Relaxed surfaces of TaZn10Al11Cu2Pd24 (P-3m1)

Miller indices refer to the conventional cell with roughly a = 8.6 Å, c = 10.5 Å. A slab's termination, or an adsorbate's site, needn't be the most stable one. Unless it was free, the lattice is the bulk crystal's, which may come from another functional.

A (11-20) slab (22 Al, 4 Cu, 48 Pd, 2 Ta and 20 Zn atoms), relaxed in r2SCAN with the first 48 atoms held:
96
Lattice="10.5501 0 0 0 14.9232 0 0 0 21.4203" pbc="T T F"
Zn 5.275 0 6.146
Zn 7.024 2.488 6.089
Al 8.735 4.983 6.139
Zn 0 7.462 6.088
Al 1.815 9.94 6.139
Zn 3.526 12.435 6.089
Ta 0 0 6.175
Al 1.782 2.518 6.158
Cu 3.478 4.962 6.213
Al 5.275 7.462 6.198
Cu 7.072 9.961 6.213
Al 8.768 12.405 6.158
Pd 7.935 0.018 6.306
Pd 4.396 2.489 6.315
Pd 9.665 2.493 6.319
Pd 0.807 4.944 6.282
Pd 6.16 4.991 6.302
Pd 7.895 7.427 6.288
Pd 2.655 7.496 6.288
Pd 4.39 9.932 6.302
Pd 9.743 9.979 6.282
Pd 0.885 12.431 6.319
Pd 6.154 12.435 6.315
Pd 2.615 14.906 6.306
Zn 3.526 1.234 8.337
Pd 7.893 3.744 8.33
Al 1.811 6.184 8.296
Pd 4.414 6.204 8.33
Pd 6.136 8.719 8.33
Al 8.739 8.739 8.296
Pd 2.657 11.179 8.33
Zn 7.024 13.69 8.337
Pd 0.872 1.245 8.356
Pd 6.136 1.258 8.378
Al 8.739 1.277 8.412
Zn 0 3.731 8.354
Pd 2.657 3.717 8.378
Al 5.275 3.731 8.354
Zn 7.024 6.228 8.371
Pd 9.678 6.217 8.351
Pd 0.872 8.707 8.351
Zn 3.526 8.695 8.371
Zn 0 11.192 8.354
Al 5.275 11.192 8.354
Pd 7.893 11.206 8.378
Al 1.811 13.646 8.412
Pd 4.414 13.666 8.378
Pd 9.678 13.678 8.356
Pd 0.894 4.962 10.442
Pd 6.169 4.964 10.449
Pd 2.625 7.461 10.44
Pd 7.925 7.462 10.44
Pd 4.381 9.959 10.449
Pd 9.657 9.961 10.442
Zn 0 0 10.489
Pd 2.651 0.005 10.454
Al 5.275 0 10.501
Pd 4.402 2.479 10.46
Cu 7.061 2.495 10.455
Pd 9.71 2.5 10.465
Al 8.771 4.932 10.509
Zn 3.538 4.982 10.483
Zn 5.275 7.462 10.479
Zn 7.012 9.941 10.483
Al 1.779 9.991 10.509
Pd 0.84 12.423 10.465
Cu 3.489 12.428 10.455
Pd 6.148 12.444 10.46
Pd 7.899 14.918 10.454
Al 1.801 2.462 10.563
Ta 0 7.462 10.572
Al 8.749 12.461 10.563
Pd 6.159 1.266 12.514
Pd 7.93 3.728 12.532
Pd 2.62 11.196 12.532
Pd 4.391 13.658 12.514
Pd 0.88 1.21 12.552
Al 8.775 1.262 12.591
Pd 2.695 3.734 12.56
Al 5.32 3.735 12.588
Pd 4.405 6.185 12.551
Pd 9.702 6.211 12.629
Pd 0.848 8.712 12.629
Pd 6.145 8.739 12.551
Al 5.23 11.188 12.588
Pd 7.855 11.189 12.56
Al 1.775 13.662 12.591
Pd 9.67 13.714 12.552
Zn 3.527 1.219 12.747
Zn 0.033 3.695 12.75
Al 1.831 6.189 12.672
Zn 7.024 6.222 12.723
Zn 3.526 8.701 12.723
Al 8.719 8.735 12.672
Zn 10.517 11.228 12.75
Zn 7.024 13.705 12.747

A (11-20) slab (22 Al, 4 Cu, 48 Pd, 2 Ta and 20 Zn atoms), relaxed in r2SCAN with the first 48 atoms held:
96
Lattice="10.5501 0 0 0 14.9232 0 0 0 21.4203" pbc="T T F"
Zn 3.526 1.232 6.14
Zn 0.02 3.704 6.139
Zn 10.53 11.22 6.139
Zn 7.024 13.691 6.14
Al 1.807 6.195 6.219
Zn 7.018 6.216 6.166
Zn 3.533 8.707 6.166
Al 8.743 8.728 6.219
Al 8.779 1.254 6.303
Al 5.306 3.725 6.283
Pd 4.393 6.182 6.335
Pd 9.696 6.225 6.312
Pd 0.854 8.698 6.312
Pd 6.157 8.741 6.335
Al 5.244 11.198 6.283
Al 1.771 13.669 6.303
Pd 0.89 1.229 6.372
Pd 6.157 1.254 6.374
Pd 2.673 3.732 6.352
Pd 7.926 3.727 6.35
Pd 2.624 11.196 6.35
Pd 7.877 11.191 6.352
Pd 4.393 13.67 6.374
Pd 9.66 13.694 6.372
Zn 0 0 8.412
Pd 2.657 0.027 8.412
Al 5.275 0 8.412
Al 1.807 2.487 8.412
Pd 4.404 2.487 8.412
Cu 7.075 2.487 8.412
Pd 9.717 2.487 8.412
Pd 6.136 4.946 8.412
Al 8.739 4.907 8.412
Pd 0.872 4.972 8.412
Zn 3.526 4.995 8.412
Ta 0 7.462 8.412
Pd 2.621 7.462 8.412
Zn 5.275 7.462 8.412
Pd 7.929 7.462 8.412
Zn 7.024 9.929 8.412
Al 1.811 10.016 8.412
Pd 4.414 9.977 8.412
Pd 9.678 9.952 8.412
Pd 0.833 12.436 8.412
Cu 3.475 12.436 8.412
Pd 6.146 12.436 8.412
Al 8.743 12.436 8.412
Pd 7.893 14.896 8.412
Pd 0.843 1.215 10.542
Zn 3.506 1.243 10.535
Pd 6.139 1.24 10.512
Al 8.739 1.27 10.504
Pd 2.621 3.721 10.507
Pd 7.9 3.732 10.531
Zn 10.546 3.721 10.529
Pd 4.378 6.195 10.535
Zn 7.006 6.228 10.524
Pd 9.657 6.193 10.547
Pd 0.893 8.73 10.547
Zn 3.544 8.696 10.524
Pd 6.172 8.728 10.535
Zn 0.004 11.202 10.529
Pd 2.65 11.191 10.531
Pd 7.929 11.203 10.507
Al 1.811 13.653 10.504
Pd 4.411 13.683 10.512
Zn 7.044 13.681 10.535
Pd 9.707 13.709 10.542
Al 5.269 3.722 10.556
Al 5.282 11.201 10.556
Al 1.773 6.197 10.653
Al 8.778 8.726 10.653
Pd 7.931 0.005 12.594
Pd 4.378 2.482 12.572
Pd 9.655 2.488 12.582
Pd 0.772 4.928 12.627
Pd 6.136 4.984 12.586
Pd 7.884 7.407 12.616
Pd 2.666 7.517 12.616
Pd 4.414 9.939 12.586
Pd 9.778 9.995 12.627
Pd 0.895 12.435 12.582
Pd 6.172 12.442 12.572
Pd 2.619 14.919 12.594
Ta 0 0 12.75
Al 1.77 2.517 12.741
Cu 3.451 4.963 12.671
Al 5.275 7.462 12.67
Cu 7.099 9.96 12.671
Al 8.78 12.406 12.741
Zn 5.275 0 12.751
Zn 7.012 2.484 12.798
Al 8.705 4.962 12.759
Zn 0 7.462 12.799
Al 1.845 9.962 12.759
Zn 3.539 12.439 12.798

A (11-20) slab with H added as an adsorbate (22 Al, 4 Cu, 1 H, 48 Pd, 2 Ta and 20 Zn atoms), relaxed in r2SCAN with the first 48 atoms held:
97
Lattice="10.5501 0 0 0 14.9232 0 0 0 21.4203" pbc="T T F"
Zn 3.526 1.232 6.14
Zn 0.02 3.704 6.139
Zn 10.53 11.22 6.139
Zn 7.024 13.691 6.14
Al 1.807 6.195 6.219
Zn 7.018 6.216 6.166
Zn 3.533 8.707 6.166
Al 8.743 8.728 6.219
Al 8.779 1.254 6.303
Al 5.306 3.725 6.283
Pd 4.393 6.182 6.335
Pd 9.696 6.225 6.312
Pd 0.854 8.698 6.312
Pd 6.157 8.741 6.335
Al 5.244 11.198 6.283
Al 1.771 13.669 6.303
Pd 0.89 1.229 6.372
Pd 6.157 1.254 6.374
Pd 2.673 3.732 6.352
Pd 7.926 3.727 6.35
Pd 2.624 11.196 6.35
Pd 7.877 11.191 6.352
Pd 4.393 13.67 6.374
Pd 9.66 13.694 6.372
Zn 0 0 8.412
Pd 2.657 0.027 8.412
Al 5.275 0 8.412
Al 1.807 2.487 8.412
Pd 4.404 2.487 8.412
Cu 7.075 2.487 8.412
Pd 9.717 2.487 8.412
Pd 6.136 4.946 8.412
Al 8.739 4.907 8.412
Pd 0.872 4.972 8.412
Zn 3.526 4.995 8.412
Ta 0 7.462 8.412
Pd 2.621 7.462 8.412
Zn 5.275 7.462 8.412
Pd 7.929 7.462 8.412
Zn 7.024 9.929 8.412
Al 1.811 10.016 8.412
Pd 4.414 9.977 8.412
Pd 9.678 9.952 8.412
Pd 0.833 12.436 8.412
Cu 3.475 12.436 8.412
Pd 6.146 12.436 8.412
Al 8.743 12.436 8.412
Pd 7.893 14.896 8.412
Pd 0.861 1.234 10.533
Zn 3.512 1.248 10.532
Pd 6.149 1.237 10.51
Al 8.77 1.244 10.507
Zn 0.01 3.72 10.523
Pd 2.644 3.739 10.503
Pd 7.909 3.719 10.532
Pd 4.385 6.204 10.537
Zn 7.012 6.218 10.522
Pd 9.657 6.19 10.545
Pd 0.893 8.732 10.545
Zn 3.539 8.704 10.522
Pd 6.166 8.719 10.538
Pd 2.643 11.204 10.531
Pd 7.907 11.184 10.503
Zn 10.541 11.202 10.523
Al 1.781 13.678 10.506
Pd 4.402 13.686 10.509
Zn 7.039 13.675 10.532
Pd 9.69 13.69 10.533
Al 5.282 3.722 10.554
Al 1.779 6.203 10.648
Al 8.772 8.719 10.647
Al 5.269 11.201 10.554
Pd 2.599 0.009 12.58
Pd 4.386 2.48 12.57
Pd 9.674 2.468 12.565
Pd 0.783 4.934 12.618
Pd 6.15 4.978 12.587
Pd 7.889 7.396 12.615
Pd 2.663 7.526 12.615
Pd 4.401 9.944 12.587
Pd 9.768 9.988 12.618
Pd 6.166 12.443 12.57
Pd 0.877 12.455 12.564
Pd 7.949 14.913 12.581
Al 1.773 2.523 12.703
Cu 3.467 4.972 12.672
Al 5.276 7.461 12.675
Cu 7.084 9.951 12.672
Al 8.779 12.398 12.702
Zn 5.275 0 12.757
Zn 7.023 2.473 12.789
Al 8.723 4.943 12.755
Zn 0.001 7.461 12.794
Al 1.828 9.98 12.754
Zn 3.528 12.451 12.789
Ta 0 -0.001 13.001
H 10.546 14.921 14.761

A (11-20) slab with H added as an adsorbate (22 Al, 4 Cu, 1 H, 48 Pd, 2 Ta and 20 Zn atoms), relaxed in r2SCAN with the first 48 atoms held:
97
Lattice="10.5501 0 0 0 14.9232 0 0 0 21.4203" pbc="T T F"
Zn 3.526 1.232 6.14
Zn 0.02 3.704 6.139
Zn 10.53 11.22 6.139
Zn 7.024 13.691 6.14
Al 1.807 6.195 6.219
Zn 7.018 6.216 6.166
Zn 3.533 8.707 6.166
Al 8.743 8.728 6.219
Al 8.779 1.254 6.303
Al 5.306 3.725 6.283
Pd 4.393 6.182 6.335
Pd 9.696 6.225 6.312
Pd 0.854 8.698 6.312
Pd 6.157 8.741 6.335
Al 5.244 11.198 6.283
Al 1.771 13.669 6.303
Pd 0.89 1.229 6.372
Pd 6.157 1.254 6.374
Pd 2.673 3.732 6.352
Pd 7.926 3.727 6.35
Pd 2.624 11.196 6.35
Pd 7.877 11.191 6.352
Pd 4.393 13.67 6.374
Pd 9.66 13.694 6.372
Zn 0 0 8.412
Pd 2.657 0.027 8.412
Al 5.275 0 8.412
Al 1.807 2.487 8.412
Pd 4.404 2.487 8.412
Cu 7.075 2.487 8.412
Pd 9.717 2.487 8.412
Pd 6.136 4.946 8.412
Al 8.739 4.907 8.412
Pd 0.872 4.972 8.412
Zn 3.526 4.995 8.412
Ta 0 7.462 8.412
Pd 2.621 7.462 8.412
Zn 5.275 7.462 8.412
Pd 7.929 7.462 8.412
Zn 7.024 9.929 8.412
Al 1.811 10.016 8.412
Pd 4.414 9.977 8.412
Pd 9.678 9.952 8.412
Pd 0.833 12.436 8.412
Cu 3.475 12.436 8.412
Pd 6.146 12.436 8.412
Al 8.743 12.436 8.412
Pd 7.893 14.896 8.412
Pd 0.837 1.219 10.547
Zn 3.498 1.252 10.535
Pd 6.132 1.251 10.508
Al 8.729 1.267 10.499
Pd 2.615 3.731 10.502
Pd 7.894 3.734 10.533
Zn 10.54 3.726 10.527
Pd 4.372 6.204 10.529
Zn 7.001 6.231 10.52
Pd 9.653 6.197 10.544
Pd 0.875 8.733 10.54
Zn 3.545 8.716 10.534
Pd 6.16 8.735 10.521
Pd 2.654 11.2 10.542
Al 5.269 11.208 10.533
Pd 7.915 11.201 10.5
Zn 10.544 11.205 10.525
Al 1.804 13.665 10.501
Pd 4.408 13.685 10.522
Zn 7.032 13.671 10.548
Pd 9.707 13.711 10.54
Al 5.261 3.73 10.554
Al 1.771 6.206 10.652
Al 8.754 8.736 10.658
Pd 2.599 0.021 12.592
Pd 7.905 0.001 12.592
Pd 4.363 2.497 12.572
Pd 9.636 2.493 12.574
Pd 0.761 4.941 12.621
Pd 6.132 4.996 12.582
Pd 7.877 7.412 12.61
Pd 2.664 7.547 12.612
Pd 4.391 10.001 12.622
Pd 9.752 9.998 12.614
Pd 0.87 12.448 12.572
Pd 6.109 12.432 12.616
Al 1.751 2.534 12.732
Cu 3.446 4.981 12.662
Al 5.268 7.481 12.658
Cu 7.072 9.957 12.718
Al 8.762 12.413 12.722
Zn 5.257 0.024 12.753
Ta 10.526 0.01 12.751
Zn 6.997 2.493 12.797
Al 8.699 4.97 12.757
Zn 10.539 7.472 12.79
Al 1.802 9.971 12.76
Zn 3.477 12.487 12.797
H 5.768 10.862 13.511

A (11-20) slab with N added as an adsorbate (22 Al, 4 Cu, 1 N, 48 Pd, 2 Ta and 20 Zn atoms), relaxed in r2SCAN with the first 48 atoms held:
97
Lattice="10.5501 0 0 0 14.9232 0 0 0 21.4203" pbc="T T F"
Zn 3.526 1.232 6.14
Zn 0.02 3.704 6.139
Zn 10.53 11.22 6.139
Zn 7.024 13.691 6.14
Al 1.807 6.195 6.219
Zn 7.018 6.216 6.166
Zn 3.533 8.707 6.166
Al 8.743 8.728 6.219
Al 8.779 1.254 6.303
Al 5.306 3.725 6.283
Pd 4.393 6.182 6.335
Pd 9.696 6.225 6.312
Pd 0.854 8.698 6.312
Pd 6.157 8.741 6.335
Al 5.244 11.198 6.283
Al 1.771 13.669 6.303
Pd 0.89 1.229 6.372
Pd 6.157 1.254 6.374
Pd 2.673 3.732 6.352
Pd 7.926 3.727 6.35
Pd 2.624 11.196 6.35
Pd 7.877 11.191 6.352
Pd 4.393 13.67 6.374
Pd 9.66 13.694 6.372
Zn 0 0 8.412
Pd 2.657 0.027 8.412
Al 5.275 0 8.412
Al 1.807 2.487 8.412
Pd 4.404 2.487 8.412
Cu 7.075 2.487 8.412
Pd 9.717 2.487 8.412
Pd 6.136 4.946 8.412
Al 8.739 4.907 8.412
Pd 0.872 4.972 8.412
Zn 3.526 4.995 8.412
Ta 0 7.462 8.412
Pd 2.621 7.462 8.412
Zn 5.275 7.462 8.412
Pd 7.929 7.462 8.412
Zn 7.024 9.929 8.412
Al 1.811 10.016 8.412
Pd 4.414 9.977 8.412
Pd 9.678 9.952 8.412
Pd 0.833 12.436 8.412
Cu 3.475 12.436 8.412
Pd 6.146 12.436 8.412
Al 8.743 12.436 8.412
Pd 7.893 14.896 8.412
Pd 0.859 1.19 10.539
Zn 3.509 1.237 10.529
Pd 6.146 1.248 10.502
Al 8.779 1.274 10.54
Pd 2.602 3.709 10.533
Al 5.265 3.73 10.537
Pd 7.896 3.733 10.542
Pd 4.369 6.189 10.543
Zn 6.999 6.239 10.522
Pd 9.654 6.206 10.537
Pd 0.879 8.747 10.538
Zn 3.533 8.696 10.517
Pd 6.157 8.731 10.536
Zn 0.002 11.218 10.532
Pd 2.655 11.19 10.535
Pd 7.917 11.2 10.506
Al 1.782 13.643 10.493
Pd 4.42 13.665 10.488
Zn 7.041 13.684 10.529
Pd 9.681 13.695 10.51
Zn 10.545 3.705 10.551
Al 1.782 6.212 10.608
Al 8.769 8.738 10.638
Al 5.28 11.201 10.562
Pd 2.694 14.803 12.527
Pd 4.353 2.493 12.556
Pd 9.468 2.684 12.641
Pd 0.79 5.03 12.588
Pd 6.107 5.004 12.585
Pd 2.635 7.517 12.601
Pd 7.851 7.459 12.612
Pd 4.394 9.925 12.585
Pd 9.757 10.021 12.62
Pd 0.906 12.447 12.59
Pd 6.171 12.458 12.575
Pd 7.95 14.92 12.571
Zn 5.301 0.005 12.736
Cu 3.431 4.964 12.692
Al 8.658 5.068 12.735
Al 5.239 7.459 12.675
Cu 7.073 9.988 12.672
Al 8.79 12.426 12.715
Zn 6.927 2.481 12.789
Al 1.787 2.581 12.824
Zn 10.515 7.513 12.804
Al 1.818 9.964 12.758
Zn 3.551 12.393 12.818
Ta 0.037 0.102 12.898
N 0.514 1.634 13.802

A (01-12) slab (22 Al, 4 Cu, 48 Pd, 2 Ta and 20 Zn atoms), relaxed in r2SCAN with the first 48 atoms held:
96
Lattice="8.6159 0 0 0 18.2759 0 0 0 21.4629" pbc="T T F"
Al 4.308 3.043 6.149
Zn 4.308 6.111 6.128
Zn 4.308 12.175 6.14
Zn 4.308 18.271 6.102
Al 0 3.084 6.204
Zn 4.308 9.17 6.157
Cu 0 12.199 6.238
Al 0 15.189 6.202
Al 4.308 15.186 6.227
Ta 0 18.265 6.216
Pd 2.158 1.506 6.35
Pd 6.458 1.506 6.35
Pd 2.179 4.513 6.321
Pd 6.437 4.513 6.321
Cu 0 6.063 6.28
Pd 2.143 7.63 6.339
Pd 6.473 7.63 6.339
Al 0 9.161 6.254
Pd 2.17 13.749 6.345
Pd 6.446 13.749 6.345
Pd 2.146 10.678 6.36
Pd 6.47 10.678 6.36
Pd 2.167 16.758 6.35
Pd 6.449 16.758 6.35
Al 2.096 6.095 8.331
Al 6.52 6.095 8.331
Pd 0 1.53 8.389
Pd 4.308 1.55 8.356
Zn 2.154 3.046 8.393
Zn 6.462 3.046 8.393
Pd 0 4.543 8.431
Pd 4.308 4.563 8.397
Pd 0 7.649 8.393
Pd 4.308 7.606 8.407
Zn 2.171 9.135 8.38
Zn 6.444 9.135 8.38
Pd 0 10.666 8.386
Pd 4.308 10.695 8.395
Al 2.154 12.184 8.393
Al 6.462 12.184 8.393
Pd 0 13.674 8.392
Pd 4.308 13.702 8.4
Zn 2.137 15.233 8.406
Zn 6.479 15.233 8.406
Pd 4.308 16.72 8.393
Pd 0 16.763 8.38
Al 2.212 18.274 8.456
Al 6.404 18.274 8.456
Cu 4.308 0.002 10.471
Pd 2.145 1.514 10.499
Pd 6.471 1.514 10.499
Pd 2.158 4.559 10.483
Pd 6.458 4.559 10.483
Zn 0 6.102 10.528
Pd 2.15 7.653 10.476
Pd 6.466 7.653 10.476
Al 0 9.218 10.549
Pd 2.151 10.687 10.48
Pd 6.465 10.687 10.48
Zn 0 12.211 10.525
Cu 4.308 12.182 10.499
Pd 2.177 13.701 10.5
Pd 6.439 13.701 10.5
Zn 0 15.192 10.549
Al 4.308 15.218 10.538
Pd 2.166 16.724 10.513
Pd 6.45 16.724 10.513
Zn 0 18.248 10.517
Al 0 3.009 10.616
Al 4.308 2.981 10.565
Ta 4.308 6.107 10.602
Al 4.308 9.218 10.561
Pd 0 1.458 12.59
Pd 4.308 1.476 12.574
Pd 0 4.587 12.593
Pd 4.308 4.561 12.642
Pd 0 7.647 12.562
Pd 0 10.715 12.59
Pd 4.308 10.706 12.582
Pd 0 13.66 12.621
Pd 4.308 13.698 12.56
Pd 0 16.76 12.579
Pd 4.308 16.759 12.55
Al 2.162 18.253 12.641
Al 6.454 18.253 12.641
Al 2.094 6.106 12.684
Al 6.522 6.106 12.684
Pd 4.308 7.623 12.659
Al 2.168 12.193 12.664
Al 6.448 12.193 12.664
Zn 2.145 3.002 12.779
Zn 6.471 3.002 12.779
Zn 2.149 9.195 12.77
Zn 6.467 9.195 12.77
Zn 2.149 15.22 12.782
Zn 6.466 15.22 12.782

A (01-12) slab (22 Al, 4 Cu, 48 Pd, 2 Ta and 20 Zn atoms), relaxed in r2SCAN with the first 48 atoms held:
96
Lattice="8.6159 0 0 0 18.2759 0 0 0 21.4629" pbc="T T F"
Zn 2.148 3.02 6.14
Zn 6.468 3.02 6.14
Al 2.109 6.091 6.231
Al 6.507 6.091 6.231
Zn 2.15 9.171 6.159
Zn 6.466 9.171 6.159
Zn 2.145 15.224 6.165
Zn 6.47 15.224 6.165
Pd 0 4.577 6.348
Pd 4.308 4.57 6.33
Pd 4.308 7.591 6.313
Pd 4.308 10.661 6.347
Al 2.172 12.183 6.294
Al 6.444 12.183 6.294
Pd 0 13.664 6.342
Al 2.16 18.269 6.275
Al 6.456 18.269 6.275
Pd 0 1.488 6.352
Pd 4.308 1.504 6.353
Pd 0 7.632 6.374
Pd 0 10.68 6.378
Pd 4.308 13.711 6.378
Pd 0 16.774 6.356
Pd 4.308 16.773 6.381
Pd 2.13 1.524 8.392
Pd 6.486 1.524 8.392
Al 0 3.019 8.376
Al 4.308 2.962 8.412
Pd 2.151 4.573 8.422
Pd 6.464 4.573 8.422
Zn 0 6.093 8.416
Ta 4.308 6.093 8.416
Pd 2.151 7.613 8.409
Pd 6.464 7.613 8.409
Al 4.308 9.224 8.42
Pd 2.13 10.662 8.439
Pd 6.486 10.662 8.439
Zn 0 12.206 8.411
Cu 4.308 12.161 8.382
Pd 2.178 13.707 8.439
Pd 6.438 13.707 8.439
Zn 0 15.231 8.416
Al 4.308 15.231 8.416
Pd 2.178 16.755 8.393
Pd 6.438 16.755 8.393
Zn 0 18.255 8.42
Cu 4.308 0.025 8.45
Al 0 9.167 8.456
Pd 4.308 1.544 10.543
Zn 2.135 3.025 10.525
Zn 6.481 3.025 10.525
Pd 0 4.536 10.496
Pd 4.308 4.545 10.55
Pd 0 7.627 10.51
Pd 4.308 7.631 10.546
Zn 2.152 9.151 10.55
Zn 6.464 9.151 10.55
Pd 0 10.697 10.522
Pd 4.308 10.695 10.525
Pd 0 13.692 10.538
Pd 4.308 13.703 10.524
Zn 2.124 15.234 10.514
Zn 6.492 15.234 10.514
Pd 4.308 16.699 10.528
Al 2.216 18.265 10.51
Al 6.4 18.265 10.51
Pd 0 1.468 10.553
Al 2.116 6.079 10.639
Al 6.5 6.079 10.639
Al 2.162 12.203 10.559
Al 6.454 12.203 10.559
Pd 0 16.798 10.563
Pd 2.16 1.499 12.591
Pd 6.456 1.499 12.591
Pd 2.18 4.486 12.616
Pd 6.436 4.486 12.616
Cu 0 6.058 12.644
Pd 2.139 7.644 12.595
Pd 6.477 7.644 12.595
Pd 2.142 10.686 12.575
Pd 6.473 10.686 12.575
Pd 2.171 13.759 12.593
Pd 6.445 13.759 12.593
Pd 2.169 16.746 12.594
Pd 6.447 16.746 12.594
Al 0 3.067 12.727
Al 0 9.167 12.657
Cu 0 12.209 12.691
Al 0 15.193 12.742
Al 4.308 15.187 12.713
Al 4.308 3.018 12.787
Zn 4.308 6.107 12.804
Zn 4.308 9.186 12.784
Zn 4.308 12.179 12.794
Ta 0 18.255 12.755
Zn 4.308 18.264 12.827

A (01-12) slab with H added as an adsorbate (22 Al, 4 Cu, 1 H, 48 Pd, 2 Ta and 20 Zn atoms), relaxed in r2SCAN with the first 48 atoms held:
97
Lattice="8.6159 0 0 0 18.2759 0 0 0 21.4629" pbc="T T F"
Zn 2.148 3.02 6.14
Zn 6.468 3.02 6.14
Al 2.109 6.091 6.231
Al 6.507 6.091 6.231
Zn 2.15 9.171 6.159
Zn 6.466 9.171 6.159
Zn 2.145 15.224 6.165
Zn 6.47 15.224 6.165
Pd 0 4.577 6.348
Pd 4.308 4.57 6.33
Pd 4.308 7.591 6.313
Pd 4.308 10.661 6.347
Al 2.172 12.183 6.294
Al 6.444 12.183 6.294
Pd 0 13.664 6.342
Al 2.16 18.269 6.275
Al 6.456 18.269 6.275
Pd 0 1.488 6.352
Pd 4.308 1.504 6.353
Pd 0 7.632 6.374
Pd 0 10.68 6.378
Pd 4.308 13.711 6.378
Pd 0 16.774 6.356
Pd 4.308 16.773 6.381
Pd 2.13 1.524 8.392
Pd 6.486 1.524 8.392
Al 0 3.019 8.376
Al 4.308 2.962 8.412
Pd 2.151 4.573 8.422
Pd 6.464 4.573 8.422
Zn 0 6.093 8.416
Ta 4.308 6.093 8.416
Pd 2.151 7.613 8.409
Pd 6.464 7.613 8.409
Al 4.308 9.224 8.42
Pd 2.13 10.662 8.439
Pd 6.486 10.662 8.439
Zn 0 12.206 8.411
Cu 4.308 12.161 8.382
Pd 2.178 13.707 8.439
Pd 6.438 13.707 8.439
Zn 0 15.231 8.416
Al 4.308 15.231 8.416
Pd 2.178 16.755 8.393
Pd 6.438 16.755 8.393
Zn 0 18.255 8.42
Cu 4.308 0.025 8.45
Al 0 9.167 8.456
Pd 4.322 1.541 10.541
Zn 2.15 3.024 10.521
Zn 6.493 3.025 10.522
Pd 0.014 4.535 10.494
Pd 0.018 7.626 10.505
Pd 4.32 7.623 10.541
Zn 6.478 9.149 10.544
Pd 0.011 10.707 10.512
Pd 4.319 10.699 10.525
Al 2.183 12.205 10.536
Pd 0.012 13.687 10.531
Pd 4.318 13.708 10.528
Zn 2.141 15.209 10.532
Zn 6.504 15.24 10.506
Pd 4.321 16.71 10.521
Al 2.228 18.259 10.508
Al 6.419 18.261 10.509
Pd 0.014 1.469 10.551
Pd 4.32 4.542 10.553
Al 2.129 6.083 10.644
Al 6.515 6.079 10.632
Zn 2.165 9.177 10.567
Al 6.476 12.207 10.575
Pd 0.02 16.796 10.555
Pd 2.18 1.497 12.588
Pd 6.479 1.497 12.588
Pd 2.2 4.478 12.61
Pd 6.462 4.485 12.609
Cu 0.03 6.063 12.635
Pd 6.501 7.643 12.587
Pd 2.166 7.669 12.591
Al 0.034 9.176 12.634
Pd 2.196 10.743 12.616
Pd 6.513 10.673 12.57
Pd 2.223 13.708 12.643
Pd 6.477 13.775 12.585
Pd 2.187 16.727 12.588
Pd 6.475 16.752 12.59
Al 0.02 3.068 12.723
Al 0.032 15.18 12.725
Al 4.337 15.2 12.703
Ta 0.025 18.251 12.747
Al 4.334 3.014 12.787
Zn 4.331 6.104 12.789
Zn 4.342 9.186 12.766
Cu 0.025 12.22 12.753
Zn 4.393 12.187 12.778
Zn 4.329 18.261 12.825
H 1.588 12.203 13.566

A (01-12) slab with H added as an adsorbate (22 Al, 4 Cu, 1 H, 48 Pd, 2 Ta and 20 Zn atoms), relaxed in r2SCAN with the first 48 atoms held:
97
Lattice="8.6159 0 0 0 18.2759 0 0 0 21.4629" pbc="T T F"
Zn 2.148 3.02 6.14
Zn 6.468 3.02 6.14
Al 2.109 6.091 6.231
Al 6.507 6.091 6.231
Zn 2.15 9.171 6.159
Zn 6.466 9.171 6.159
Zn 2.145 15.224 6.165
Zn 6.47 15.224 6.165
Pd 0 4.577 6.348
Pd 4.308 4.57 6.33
Pd 4.308 7.591 6.313
Pd 4.308 10.661 6.347
Al 2.172 12.183 6.294
Al 6.444 12.183 6.294
Pd 0 13.664 6.342
Al 2.16 18.269 6.275
Al 6.456 18.269 6.275
Pd 0 1.488 6.352
Pd 4.308 1.504 6.353
Pd 0 7.632 6.374
Pd 0 10.68 6.378
Pd 4.308 13.711 6.378
Pd 0 16.774 6.356
Pd 4.308 16.773 6.381
Pd 2.13 1.524 8.392
Pd 6.486 1.524 8.392
Al 0 3.019 8.376
Al 4.308 2.962 8.412
Pd 2.151 4.573 8.422
Pd 6.464 4.573 8.422
Zn 0 6.093 8.416
Ta 4.308 6.093 8.416
Pd 2.151 7.613 8.409
Pd 6.464 7.613 8.409
Al 4.308 9.224 8.42
Pd 2.13 10.662 8.439
Pd 6.486 10.662 8.439
Zn 0 12.206 8.411
Cu 4.308 12.161 8.382
Pd 2.178 13.707 8.439
Pd 6.438 13.707 8.439
Zn 0 15.231 8.416
Al 4.308 15.231 8.416
Pd 2.178 16.755 8.393
Pd 6.438 16.755 8.393
Zn 0 18.255 8.42
Cu 4.308 0.025 8.45
Al 0 9.167 8.456
Pd 0 1.487 10.539
Pd 4.308 1.532 10.536
Zn 2.137 3.025 10.516
Zn 6.479 3.025 10.516
Pd 0 4.547 10.494
Pd 4.308 4.537 10.548
Pd 0 7.626 10.513
Pd 4.308 7.634 10.543
Zn 2.153 9.154 10.548
Zn 6.462 9.154 10.548
Pd 0 10.698 10.524
Pd 4.308 10.699 10.526
Pd 0 13.682 10.532
Pd 4.308 13.719 10.522
Zn 2.124 15.235 10.505
Zn 6.492 15.235 10.505
Pd 4.308 16.711 10.522
Al 2.183 18.261 10.514
Al 6.433 18.261 10.514
Al 2.121 6.082 10.634
Al 6.495 6.082 10.634
Al 2.169 12.209 10.557
Al 6.447 12.209 10.557
Pd 0 16.783 10.554
Pd 2.143 1.495 12.573
Pd 6.473 1.495 12.573
Pd 2.182 4.482 12.602
Pd 6.434 4.482 12.602
Cu 0 6.059 12.645
Pd 2.139 7.65 12.591
Pd 6.477 7.65 12.591
Pd 2.141 10.687 12.573
Pd 6.475 10.687 12.573
Pd 2.175 13.767 12.589
Pd 6.441 13.767 12.589
Pd 2.149 16.749 12.575
Pd 6.467 16.749 12.575
Al 0 3.065 12.697
Al 0 9.168 12.657
Cu 0 12.22 12.694
Al 0 15.193 12.707
Al 4.308 15.214 12.72
Al 4.308 2.994 12.78
Zn 4.308 6.101 12.782
Zn 4.308 9.188 12.773
Zn 4.308 12.194 12.782
Zn 4.308 18.262 12.813
Ta 0 18.255 12.984
H 0 18.222 14.746
